Relaxed surfaces of Ba2O9Ta7S (P4mm)

Miller indices refer to the conventional cell with roughly a = 4.2 Å, c = 31.3 Å. A slab's termination, or an adsorbate's site, needn't be the most stable one. Unless it was free, the lattice is the bulk crystal's, which may come from another functional.

A (001) slab (4 Ba, 18 O, 2 S and 14 Ta atoms), relaxed in r2SCAN with the first 29 atoms held:
38
Lattice="4.2137 0 0 0 4.2137 0 0 0 44.061" pbc="T T F"
O 2.107 0 12.879
O 0 2.107 12.879
Ta 0 0 12.984
Ta 2.107 0 14.978
Ta 0 2.107 14.978
O 2.107 2.107 15.057
Ta 0 0 17.091
O 2.107 0 17.097
O 0 2.107 17.097
O 2.107 2.107 19.13
Ta 2.107 0 19.218
Ta 0 2.107 19.218
Ta 0 0 21.182
O 2.107 0 21.313
O 0 2.107 21.313
O 0 0 23.277
Ba 2.107 2.107 23.278
O 2.107 0 25.242
O 0 2.107 25.242
Ta 0 0 25.374
Ta 2.107 0 27.338
Ta 0 2.107 27.338
O 2.107 2.107 27.424
Ta 0 0 29.461
O 2.107 0 29.46
O 0 2.107 29.46
O 2.107 2.107 31.497
Ta 2.107 0 31.587
Ta 0 2.107 31.587
S 2.107 2.107 7.94
Ba 0 0 8.161
O 0 0 10.886
Ba 2.107 2.107 11.046
Ta 0 0 33.553
O 2.107 0 33.662
O 0 2.107 33.662
Ba 2.107 2.107 35.697
S 0 0 36.165

A (100) slab (12 Ba, 54 O, 6 S and 42 Ta atoms), relaxed in r2SCAN with the first 38 atoms held:
114
Lattice="4.2137 0 0 0 31.2236 0 0 0 26.3342" pbc="T T F"
Ba 2.107 0.003 12.114
O 0 1.968 12.114
Ta 0 4.063 12.114
O 2.107 4.149 12.114
O 0 6.185 12.114
O 2.107 8.223 12.114
Ta 0 8.312 12.114
O 0 10.388 12.114
Ba 2.107 12.452 12.114
S 2.107 15.849 12.114
Ba 2.107 18.975 12.114
O 0 20.828 12.114
Ta 0 22.927 12.114
O 2.107 23.006 12.114
O 0 25.046 12.114
O 2.107 27.079 12.114
Ta 0 27.167 12.114
O 0 29.262 12.114
O 0 0.003 14.221
O 2.107 1.968 14.221
Ta 0 2.1 14.221
Ta 2.107 4.063 14.221
Ta 0 6.187 14.221
O 2.107 6.185 14.221
Ta 2.107 8.312 14.221
Ta 0 10.268 14.221
O 2.107 10.388 14.221
S 0 12.887 14.221
Ba 0 16.037 14.221
O 0 18.855 14.221
O 2.107 20.828 14.221
Ta 0 20.933 14.221
Ta 2.107 22.927 14.221
Ta 0 25.04 14.221
O 2.107 25.046 14.221
Ta 2.107 27.167 14.221
Ta 0 29.131 14.221
O 2.107 29.262 14.221
S 2.107 16.019 7.552
Ba 2.107 12.137 7.744
O 2.107 4.074 7.902
O 0 6.169 7.904
O 2.107 8.262 7.892
O 0 10.305 7.904
Ba 2.107 19.054 7.933
O 0 20.924 7.926
O 2.107 22.962 7.901
O 0 25.062 7.91
O 2.107 27.153 7.903
O 0 29.212 7.95
O 0 2.015 7.951
Ta 0 4.057 8.039
Ta 0 8.254 8.034
Ta 0 22.96 8.037
Ta 0 27.167 8.038
Ba 2.107 0.004 8.053
Ba 0 15.971 9.65
S 0 12.83 9.786
O 0 0.002 9.926
Ta 0 6.175 9.939
Ta 2.107 8.291 9.949
O 0 18.885 9.853
Ta 0 25.052 9.942
Ta 0 2.111 9.981
Ta 2.107 4.065 9.953
Ta 0 10.235 9.965
O 2.107 10.381 10.01
Ta 0 20.959 9.963
Ta 2.107 22.948 9.951
Ta 2.107 27.167 9.951
Ta 0 29.119 9.979
O 2.107 1.96 10.052
O 2.107 6.177 10.086
O 2.107 20.847 10.05
O 2.107 25.057 10.088
O 2.107 29.271 10.051
O 0 1.956 16.331
O 2.107 4.152 16.326
O 0 6.17 16.343
O 2.107 8.19 16.321
O 0 20.846 16.326
O 2.107 23.017 16.33
O 0 25.047 16.346
O 2.107 27.064 16.328
O 0 29.258 16.335
Ta 0 4.062 16.391
Ta 0 8.288 16.382
O 0 10.389 16.383
Ba 2.107 18.987 16.358
Ta 0 22.942 16.394
Ta 0 27.154 16.396
Ba 2.107 31.218 16.369
Ba 2.107 12.54 16.593
S 2.107 15.884 16.706
Ta 0 2.06 18.326
Ta 2.107 4.055 18.346
Ta 2.107 8.238 18.338
O 0 18.858 18.261
Ta 0 20.906 18.325
Ta 0 29.146 18.332
O 0 31.215 18.327
Ta 0 6.168 18.383
Ta 0 10.234 18.376
Ta 2.107 22.93 18.354
Ta 0 25.042 18.384
Ta 2.107 27.144 18.35
O 2.107 1.984 18.482
O 2.107 10.271 18.522
O 2.107 20.846 18.455
O 2.107 29.215 18.488
O 2.107 6.145 18.738
Ba 0 16.299 18.736
O 2.107 25.037 18.734
S 0 12.689 18.833

A (101) slab (12 Ba, 54 O, 6 S and 42 Ta atoms), relaxed in r2SCAN with the first 53 atoms held:
114
Lattice="4.2137 0 0 0 31.5066 0 0 0 30.0192" pbc="T T F"
O 2.107 0.823 12.307
Ta 0 0.954 12.325
Ba 2.107 17.96 12.494
Ta 2.107 2.899 12.587
O 0 19.796 12.742
Ta 0 5.004 12.872
O 2.107 5.003 12.871
Ta 0 21.876 13.022
O 2.107 21.954 13.033
Ta 2.107 7.11 13.156
O 0 23.976 13.306
Ta 0 9.049 13.417
O 2.107 9.168 13.433
O 2.107 25.991 13.578
Ta 0 26.078 13.589
S 0 11.644 13.768
O 0 28.154 13.87
Ba 2.107 30.101 14.132
Ba 0 14.766 14.189
O 0 0.541 14.395
O 0 17.559 14.566
Ta 0 2.618 14.675
O 2.107 2.703 14.687
O 2.107 19.514 14.83
Ta 0 19.618 14.844
O 0 4.721 14.959
Ta 2.107 21.594 15.11
O 2.107 6.74 15.232
Ta 0 6.828 15.244
Ta 0 23.688 15.393
O 2.107 23.694 15.394
O 0 8.886 15.521
Ta 2.107 25.796 15.677
Ba 2.107 10.931 15.797
Ta 0 27.742 15.94
O 2.107 27.873 15.958
O 0 29.819 16.22
S 2.107 14.298 16.252
O 2.107 0.259 16.483
Ta 0 0.39 16.501
Ba 2.107 17.396 16.67
Ta 2.107 2.336 16.763
O 0 19.232 16.918
Ta 0 4.441 17.047
O 2.107 4.439 17.047
Ta 0 21.312 17.198
O 2.107 21.39 17.209
Ta 2.107 6.547 17.332
O 0 23.412 17.482
Ta 0 8.486 17.593
O 2.107 8.605 17.609
O 2.107 25.427 17.754
Ta 0 25.514 17.765
S 2.107 16.145 7.613
Ba 2.107 18.937 8.165
O 0 20.514 8.617
O 2.107 22.501 8.857
Ta 0 22.507 8.997
O 0 24.589 9.148
O 2.107 26.652 9.418
Ba 0 15.66 9.574
Ta 0 26.653 9.554
O 0 28.687 9.741
Ba 2.107 30.668 10.102
O 0 1.166 10.294
O 0 18.221 10.352
O 2.107 3.204 10.547
Ta 0 3.17 10.673
O 2.107 20.126 10.699
Ta 0 20.233 10.654
O 0 5.285 10.843
Ta 2.107 22.216 10.892
O 2.107 7.367 11.102
Ta 0 7.336 11.238
Ta 0 24.288 11.168
O 2.107 24.282 11.308
O 0 9.409 11.394
Ta 2.107 26.385 11.448
Ba 2.107 11.236 11.553
Ta 0 28.308 11.742
O 2.107 28.454 11.834
S 2.107 14.685 11.89
O 0 30.395 11.982
O 0 27.594 18.044
S 0 11.173 18.155
Ba 2.107 29.51 18.338
Ba 0 14.433 18.467
O 0 17.021 18.503
O 0 31.442 18.562
Ta 0 2.012 18.903
O 2.107 2.118 18.856
Ta 0 19.042 18.888
O 2.107 18.961 19.024
O 0 4.091 19.138
Ta 2.107 21.044 19.188
O 2.107 6.104 19.378
Ta 0 6.182 19.439
Ta 0 23.133 19.49
Ta 2.107 25.21 19.748
O 0 8.237 19.776
O 2.107 23.077 19.836
Ta 0 27.188 20.002
O 2.107 27.244 20.157
Ba 2.107 10.163 20.315
O 0 29.227 20.293
Ta 0 31.272 20.555
O 2.107 31.163 20.693
Ta 2.107 1.719 20.836
Ta 0 3.816 21.172
Ta 2.107 5.8 21.367
O 2.107 3.704 21.54
Ta 0 7.747 21.739
O 2.107 7.762 21.865
S 0 10.007 22.499

A (101) slab (12 Ba, 54 O, 6 S and 42 Ta atoms), relaxed in r2SCAN with the first 40 atoms held:
114
Lattice="4.2137 0 0 0 31.5066 0 0 0 28.3839" pbc="T T F"
Ba 0 15.33 12.132
Ba 2.107 30.665 12.076
O 0 1.105 12.339
O 0 18.122 12.509
Ta 0 3.181 12.619
O 2.107 3.266 12.63
O 2.107 20.077 12.773
Ta 0 20.181 12.787
O 0 5.284 12.903
Ta 2.107 22.157 13.054
O 2.107 7.303 13.175
Ta 0 7.392 13.187
Ta 0 24.252 13.336
O 2.107 24.257 13.337
O 0 9.45 13.465
Ta 2.107 26.36 13.621
Ba 2.107 11.494 13.741
Ta 0 28.306 13.883
O 2.107 28.436 13.901
S 2.107 14.861 14.195
O 0 30.382 14.164
O 2.107 0.823 14.426
Ta 0 0.954 14.444
Ba 2.107 17.96 14.613
Ta 2.107 2.899 14.707
O 0 19.796 14.861
Ta 0 5.004 14.991
O 2.107 5.003 14.991
Ta 0 21.876 15.142
O 2.107 21.954 15.152
Ta 2.107 7.11 15.275
O 0 23.976 15.425
Ta 0 9.049 15.537
O 2.107 9.168 15.553
O 2.107 25.991 15.697
Ta 0 26.078 15.709
S 0 11.644 15.887
O 0 28.154 15.989
Ba 0 14.766 16.308
Ba 2.107 30.101 16.252
Ba 2.107 31.464 8.063
O 0 1.723 8.217
O 2.107 3.755 8.448
O 2.107 20.889 8.405
Ta 0 3.761 8.593
O 0 18.931 8.564
O 0 5.839 8.732
Ta 0 20.817 8.735
O 2.107 24.958 8.828
O 2.107 7.911 9.005
Ta 2.107 22.85 9.007
Ta 0 7.925 9.144
Ta 0 24.838 9.208
O 0 9.946 9.306
Ba 2.107 12.056 9.448
Ta 2.107 26.941 9.516
O 2.107 29.03 9.634
Ta 0 28.817 9.741
O 0 30.926 9.793
S 2.107 15.1 9.913
Ba 2.107 18.145 9.903
O 2.107 1.375 10.297
Ta 0 1.547 10.258
Ta 2.107 3.483 10.486
Ta 0 5.574 10.749
O 0 20.466 10.683
O 2.107 5.552 10.895
Ta 0 22.531 10.912
Ta 2.107 7.672 11.04
O 2.107 22.595 11.005
Ta 0 9.608 11.313
O 0 24.609 11.256
O 2.107 9.719 11.416
O 2.107 26.562 11.518
Ta 0 26.687 11.474
S 0 12.175 11.581
O 0 28.772 11.821
O 0 0.547 16.516
Ta 0 2.617 16.848
O 2.107 2.719 16.798
O 0 17.508 16.803
O 2.107 19.509 16.893
Ta 0 19.631 16.969
O 0 4.706 17.093
O 2.107 6.695 17.332
Ta 2.107 21.578 17.278
Ta 0 6.79 17.401
O 2.107 23.684 17.424
Ta 0 23.69 17.556
O 0 8.868 17.703
Ta 2.107 25.79 17.836
O 2.107 27.874 17.986
Ba 2.107 10.832 18.092
Ta 0 27.89 18.18
O 0 29.895 18.189
Ta 0 0.408 18.515
O 2.107 0.296 18.682
Ta 2.107 2.357 18.783
S 2.107 14.363 18.816
Ba 2.107 17.614 18.789
O 0 19.279 18.991
Ta 0 4.417 19.12
Ta 0 21.323 19.161
Ta 2.107 6.452 19.331
O 2.107 21.284 19.306
O 2.107 4.349 19.477
O 0 23.348 19.603
Ta 0 8.347 19.665
Ta 0 25.388 19.716
O 2.107 8.423 19.833
O 2.107 25.392 19.831
O 0 27.369 19.98
S 0 10.755 20.408
Ba 0 13.606 20.823

A (112) slab (16 Ba, 72 O, 8 S and 56 Ta atoms), relaxed in r2SCAN with the first 68 atoms held:
152
Lattice="5.959 0 0 0 31.7871 0 0 0 28.4967" pbc="T T F"
Ta 1.49 3.153 11.892
Ta 4.469 3.153 11.892
Ba 0 11.672 12.001
S 2.98 12.099 12.083
O 1.49 20.179 12.108
O 4.469 20.179 12.108
Ta 0 28.615 12.201
O 1.49 5.238 12.29
O 4.469 5.238 12.29
Ta 1.49 22.241 12.502
Ta 4.469 22.241 12.502
S 0 15.009 12.638
O 0 30.673 12.594
Ba 2.98 30.673 12.594
Ta 1.49 7.327 12.688
Ta 4.469 7.327 12.688
Ba 2.98 15.194 12.673
O 1.49 24.323 12.899
O 4.469 24.323 12.899
Ta 0 0.945 12.987
O 1.49 9.366 13.078
O 4.469 9.366 13.078
O 2.98 17.962 13.202
Ba 0 18.08 13.224
Ta 1.49 26.406 13.296
Ta 4.469 26.406 13.296
O 2.98 2.958 13.371
Ta 2.98 20.003 13.591
O 1.49 28.464 13.689
O 4.469 28.464 13.689
Ta 0 4.96 13.753
O 0 22.039 13.98
O 2.98 6.96 14.135
O 1.49 0.536 14.426
O 4.469 0.536 14.426
Ta 2.98 24.038 14.361
Ta 0 8.969 14.519
O 0 26.04 14.743
Ta 1.49 2.595 14.819
Ta 4.469 2.595 14.819
Ba 2.98 11.114 14.928
S 0 11.541 15.009
O 1.49 19.621 15.035
O 4.469 19.621 15.035
Ta 2.98 28.056 15.128
O 1.49 4.679 15.216
O 4.469 4.679 15.216
Ta 1.49 21.682 15.428
Ta 4.469 21.682 15.428
Ba 0 30.115 15.521
O 2.98 30.114 15.521
Ta 1.49 6.768 15.615
Ta 4.469 6.768 15.615
S 2.98 14.451 15.565
Ba 0 14.636 15.6
O 1.49 23.764 15.825
O 4.469 23.764 15.825
Ta 2.98 0.387 15.914
O 1.49 8.808 16.004
O 4.469 8.808 16.004
O 0 17.404 16.128
Ba 2.98 17.522 16.151
Ta 1.49 25.848 16.223
Ta 4.469 25.848 16.223
O 0 2.4 16.298
Ta 0 19.445 16.518
O 1.49 27.906 16.616
O 4.469 27.906 16.616
S 0 12.24 7.987
Ta 0 5.854 8.104
O 0 23.06 8.25
O 2.98 7.958 8.455
O 1.478 1.707 8.729
O 4.481 1.707 8.729
Ta 2.98 25.402 8.719
Ta 0 10.035 8.915
Ta 1.548 3.629 9.001
Ta 4.411 3.629 9.001
Ba 2.98 12.473 8.959
O 1.474 20.807 9.332
O 4.485 20.807 9.332
O 1.436 5.771 9.453
O 4.523 5.771 9.453
S 2.98 15.539 9.472
Ta 1.418 22.765 9.534
Ta 4.541 22.765 9.534
Ta 2.98 29.076 9.473
Ba 0 31.475 9.529
Ba 0 16.111 9.552
O 2.98 31.082 9.56
Ta 1.505 7.873 9.711
Ta 4.454 7.873 9.711
Ta 2.98 1.466 10.04
O 1.494 24.899 9.953
O 4.465 24.899 9.953
O 1.504 9.96 10.18
O 4.455 9.96 10.18
Ba 2.98 18.839 10.169
O 0 18.477 10.414
Ta 1.516 26.934 10.424
Ta 4.443 26.934 10.424
O 0 3.498 10.49
Ta 0 20.53 10.638
Ta 2.98 5.433 10.818
O 1.478 29.02 10.752
O 4.481 29.02 10.752
O 2.98 22.584 11.058
O 0 7.506 11.238
Ta 0 24.547 11.404
O 1.477 1.069 11.523
O 4.482 1.069 11.523
Ta 2.98 9.493 11.621
O 2.98 26.595 11.864
Ta 2.98 4.398 16.693
O 2.98 21.446 16.873
O 0 6.374 17.01
Ta 0 23.505 17.298
O 1.576 31.78 17.391
O 4.383 31.78 17.391
Ta 2.98 8.379 17.497
O 2.98 25.479 17.643
Ta 1.566 2.171 17.801
Ta 4.393 2.171 17.801
O 1.504 19.071 17.897
O 4.455 19.071 17.897
O 1.483 4.139 18.104
O 4.476 4.139 18.104
S 2.98 10.947 18.12
Ta 0 27.426 18.112
Ba 0 10.134 18.191
Ta 1.432 21.259 18.333
Ta 4.527 21.259 18.333
Ta 1.55 6.191 18.413
Ta 4.409 6.191 18.413
Ta 0 31.395 18.367
Ba 2.98 13.854 18.703
O 1.485 23.173 18.726
O 4.474 23.173 18.726
O 0 29.557 18.719
O 1.505 8.093 18.832
O 4.454 8.093 18.832
Ba 2.98 29.127 18.774
S 0 14.741 18.924
O 2.98 1.906 19.097
Ta 1.394 25.241 19.138
Ta 4.565 25.241 19.138
Ta 2.98 19.1 19.23
O 1.489 27.21 19.401
O 4.47 27.21 19.401
Ba 0 17.6 19.988
O 0 24.943 20.435
O 2.98 18.08 20.734

A (111) slab (16 Ba, 72 O, 8 S and 56 Ta atoms), relaxed in r2SCAN with the first 70 atoms held:
152
Lattice="5.959 0 0 2.9795 31.3654 0 0 0 29.2259" pbc="T T F"
O 4.469 20.026 12.142
O 7.449 20.026 12.142
Ta 2.98 5.31 12.234
Ta 4.469 22.116 12.342
Ta 7.449 22.116 12.342
O 5.959 7.336 12.428
O 4.469 24.225 12.543
O 7.449 24.225 12.543
Ta 2.98 9.373 12.622
Ta 4.469 26.337 12.744
Ta 7.449 26.337 12.744
Ba 5.959 11.546 12.83
S 2.98 11.979 12.871
O 4.469 28.423 12.943
O 7.449 28.423 12.943
S 5.959 14.928 13.152
Ba 2.98 15.116 13.17
O 1.49 0.968 13.317
O 4.469 0.968 13.317
O 2.98 17.921 13.438
Ba 5.959 18.04 13.449
Ta 1.49 3.054 13.516
Ta 4.469 3.054 13.516
Ta 2.98 19.989 13.635
O 1.49 5.167 13.717
O 4.469 5.167 13.717
O 5.959 22.052 13.832
Ta 1.49 7.284 13.919
Ta 4.469 7.284 13.919
Ta 2.98 24.078 14.025
O 1.49 9.351 14.117
O 4.469 9.351 14.117
O 5.959 26.108 14.219
Ta 2.98 28.15 14.414
O 2.98 30.236 14.613
Ba 5.959 30.237 14.613
Ta 5.959 0.958 14.812
O 2.98 2.998 15.007
O 4.469 19.743 15.108
O 7.449 19.743 15.108
Ta 5.959 5.027 15.2
Ta 4.469 21.833 15.308
Ta 7.449 21.833 15.308
O 2.98 7.053 15.394
O 4.469 23.942 15.509
O 7.449 23.942 15.509
Ta 5.959 9.09 15.588
Ta 4.469 26.054 15.71
Ta 7.449 26.054 15.71
Ba 2.98 11.263 15.796
S 5.959 11.696 15.837
O 4.469 28.14 15.909
O 7.449 28.14 15.909
S 2.98 14.645 16.118
Ba 5.959 14.833 16.136
O 1.49 0.685 16.283
O 4.469 0.685 16.283
O 5.959 17.638 16.404
Ba 2.98 17.757 16.415
Ta 1.49 2.771 16.482
Ta 4.469 2.771 16.482
Ta 5.959 19.706 16.601
O 1.49 4.884 16.683
O 4.469 4.884 16.683
O 2.98 21.769 16.798
Ta 1.49 7.001 16.885
Ta 4.469 7.001 16.885
Ta 5.959 23.795 16.991
O 1.49 9.068 17.083
O 4.469 9.068 17.083
O 2.98 29.372 7.139
O 5.959 22.564 8.074
S 5.959 11.492 8.627
Ta 2.98 28.651 8.751
Ba 5.959 30.836 8.8
Ta 5.959 1.839 9.1
O 4.476 20.407 9.334
O 7.442 20.407 9.334
Ta 4.555 22.391 9.38
Ta 7.363 22.391 9.38
O 4.473 24.511 9.599
O 7.445 24.511 9.599
Ba 2.98 11.949 9.663
Ta 4.524 26.447 9.822
Ta 7.394 26.447 9.822
Ta 5.959 9.52 9.939
S 2.98 15.077 9.94
Ba 5.959 15.752 9.972
O 4.518 28.685 9.999
O 7.4 28.685 9.999
Ba 2.98 18.528 10.307
O 1.428 1.238 10.419
O 4.531 1.238 10.419
Ta 1.505 3.402 10.582
Ta 4.454 3.402 10.582
O 5.959 18.162 10.605
Ta 5.959 20.242 10.628
O 1.522 5.444 10.734
O 4.437 5.444 10.734
O 2.98 22.317 10.888
Ta 1.526 7.439 10.979
Ta 4.433 7.439 10.979
Ta 5.959 24.322 11.056
O 1.439 9.65 11.234
O 4.52 9.65 11.234
O 2.98 26.429 11.283
Ta 5.959 28.404 11.457
O 5.959 30.532 11.589
Ta 2.98 1.282 11.835
Ba 2.98 30.545 11.8
O 5.959 3.312 12.067
O 2.98 25.816 17.181
Ta 5.959 27.931 17.397
O 5.959 29.961 17.46
Ta 2.98 0.6 17.772
O 5.959 2.68 17.944
O 4.404 19.497 18.09
O 7.514 19.497 18.09
Ba 2.98 29.899 18.07
Ta 2.98 4.718 18.16
Ta 4.515 21.618 18.167
Ta 7.403 21.618 18.167
O 5.959 6.773 18.332
O 4.451 23.645 18.522
O 7.467 23.645 18.522
Ta 2.98 8.786 18.578
Ta 4.534 25.806 18.709
Ta 7.384 25.806 18.709
O 4.496 27.753 18.731
O 7.422 27.753 18.731
S 2.98 11.385 18.959
O 1.522 0.514 19.123
O 4.437 0.514 19.123
Ba 5.959 10.631 19.098
Ba 2.98 14.293 19.309
S 5.959 15.086 19.377
Ta 1.545 2.428 19.468
Ta 4.414 2.428 19.468
O 1.449 4.583 19.547
O 4.51 4.583 19.547
Ta 2.98 19.892 19.603
Ta 2.98 23.131 19.805
Ta 1.563 6.727 19.868
Ta 4.396 6.727 19.868
O 1.5 8.665 19.922
O 4.459 8.665 19.922
Ba 5.959 18.059 19.924
O 5.959 25.611 19.997
O 2.98 18.432 20.718
O 2.98 2.42 20.775
Ta 5.959 4.436 20.861
O 2.98 6.457 21.172

A (113) slab (16 Ba, 72 O, 8 S and 56 Ta atoms), relaxed in r2SCAN with the first 61 atoms held:
152
Lattice="5.959 0 0 2.9795 32.4778 0 0 0 28.3789" pbc="T T F"
O 2.98 17.307 11.947
Ta 5.959 28.006 11.911
Ba 5.959 17.423 11.98
Ta 1.49 1.856 12.173
Ta 4.469 1.856 12.173
O 4.469 23.669 12.219
O 7.449 23.669 12.219
Ta 5.959 8.232 12.449
Ta 2.98 19.305 12.519
Ba 2.98 30.021 12.488
O 5.959 30.02 12.488
O 1.49 3.896 12.757
O 4.469 3.896 12.757
Ta 4.469 25.708 12.803
Ta 7.449 25.708 12.803
Ba 2.98 10.331 13.049
O 5.959 21.297 13.09
Ta 5.959 32.036 13.065
S 5.959 10.749 13.169
Ta 1.49 5.941 13.342
Ta 4.469 5.941 13.342
O 4.469 27.722 13.379
O 7.449 27.722 13.379
O 5.959 1.529 13.629
Ta 2.98 23.253 13.65
O 1.49 7.937 13.914
O 4.469 7.937 13.914
O 4.469 18.794 13.923
O 7.449 18.794 13.923
S 2.98 13.597 13.985
Ba 5.959 13.778 14.036
Ta 2.98 3.488 14.19
O 5.959 25.213 14.211
Ta 4.469 20.811 14.5
Ta 7.449 20.811 14.5
O 4.469 31.499 14.461
O 7.449 31.499 14.461
O 5.959 5.445 14.75
O 5.959 16.487 14.812
Ba 2.98 16.602 14.845
Ta 2.98 27.186 14.776
Ta 1.49 1.036 15.037
Ta 4.469 1.036 15.037
O 4.469 22.849 15.083
O 7.449 22.849 15.083
Ta 2.98 7.412 15.313
Ta 5.959 18.485 15.384
O 2.98 29.2 15.352
Ba 5.959 29.201 15.352
O 1.49 3.076 15.622
O 4.469 3.076 15.622
Ta 4.469 24.888 15.667
Ta 7.449 24.888 15.667
Ba 5.959 9.511 15.914
Ta 2.98 31.216 15.929
S 2.98 9.929 16.034
O 2.98 20.477 15.954
Ta 1.49 5.121 16.207
Ta 4.469 5.121 16.207
O 4.469 26.902 16.244
O 7.449 26.902 16.244
Ba 5.959 15.938 7.939
O 5.959 3.105 8.012
S 2.98 15.668 7.992
O 4.519 20.577 8.305
O 7.399 20.577 8.305
O 5.959 26.762 8.606
Ta 2.98 5.441 8.695
O 1.488 0.752 8.889
O 4.471 0.752 8.889
Ba 2.98 18.555 8.945
Ta 4.498 22.443 8.917
Ta 7.421 22.443 8.917
S 2.98 11.115 9.144
O 5.959 18.126 9.221
Ta 1.41 2.679 9.267
Ta 4.549 2.679 9.267
O 4.463 24.459 9.382
O 7.455 24.459 9.382
O 2.98 30.859 9.422
Ba 5.959 31.241 9.396
Ta 2.98 28.984 9.537
Ta 2.98 8.745 9.602
Ta 5.959 20.123 9.609
O 1.495 4.758 9.867
O 4.464 4.758 9.867
Ta 4.543 26.395 9.872
Ta 7.376 26.395 9.872
Ba 5.959 11.164 10.05
Ta 5.959 0.436 10.181
O 2.98 22.108 10.289
O 4.568 28.53 10.465
O 7.35 28.53 10.465
Ta 1.494 6.719 10.559
Ta 4.465 6.719 10.559
O 2.98 2.357 10.778
S 5.959 14.305 10.779
Ta 5.959 24.059 10.77
Ba 2.98 14.822 10.917
O 1.508 8.767 11.006
O 4.451 8.767 11.006
O 4.453 19.607 11.094
O 7.465 19.607 11.094
Ta 5.959 4.27 11.295
O 2.98 26.04 11.362
Ta 4.496 21.625 11.632
Ta 7.422 21.625 11.632
O 4.478 32.306 11.608
O 7.44 32.306 11.608
O 2.98 6.242 11.94
O 2.98 0.691 16.456
Ta 5.959 22.488 16.529
O 1.498 7.128 16.726
O 4.461 7.128 16.726
O 4.542 17.977 16.782
O 7.377 17.977 16.782
Ta 5.959 2.68 17.045
O 2.98 24.405 17.026
Ba 2.98 12.716 17.085
S 5.959 13.195 17.101
O 4.492 30.688 17.254
O 7.426 30.688 17.254
Ta 4.496 20.026 17.426
Ta 7.422 20.026 17.426
O 2.98 4.612 17.579
Ta 5.959 26.367 17.686
Ta 1.491 0.338 17.896
Ta 4.468 0.338 17.896
O 4.412 22.062 17.874
O 7.506 22.062 17.874
Ta 2.98 17.68 18.045
Ba 5.959 15.999 18.126
Ta 5.959 6.606 18.213
Ba 2.98 28.076 18.4
O 5.959 28.481 18.43
O 1.475 2.197 18.469
O 4.484 2.197 18.469
Ta 4.527 24.132 18.497
Ta 7.391 24.132 18.497
Ta 5.959 30.433 18.459
O 5.959 19.71 18.673
Ta 1.396 4.255 19.04
Ta 4.563 4.255 19.04
S 5.959 9.029 18.953
O 4.447 26.02 18.961
O 7.471 26.02 18.961
Ba 2.98 8.254 19.18
Ta 2.98 21.895 19.25
O 1.483 6.174 19.452
O 4.476 6.174 19.452
O 2.98 17.003 19.683
O 5.959 3.84 20.299
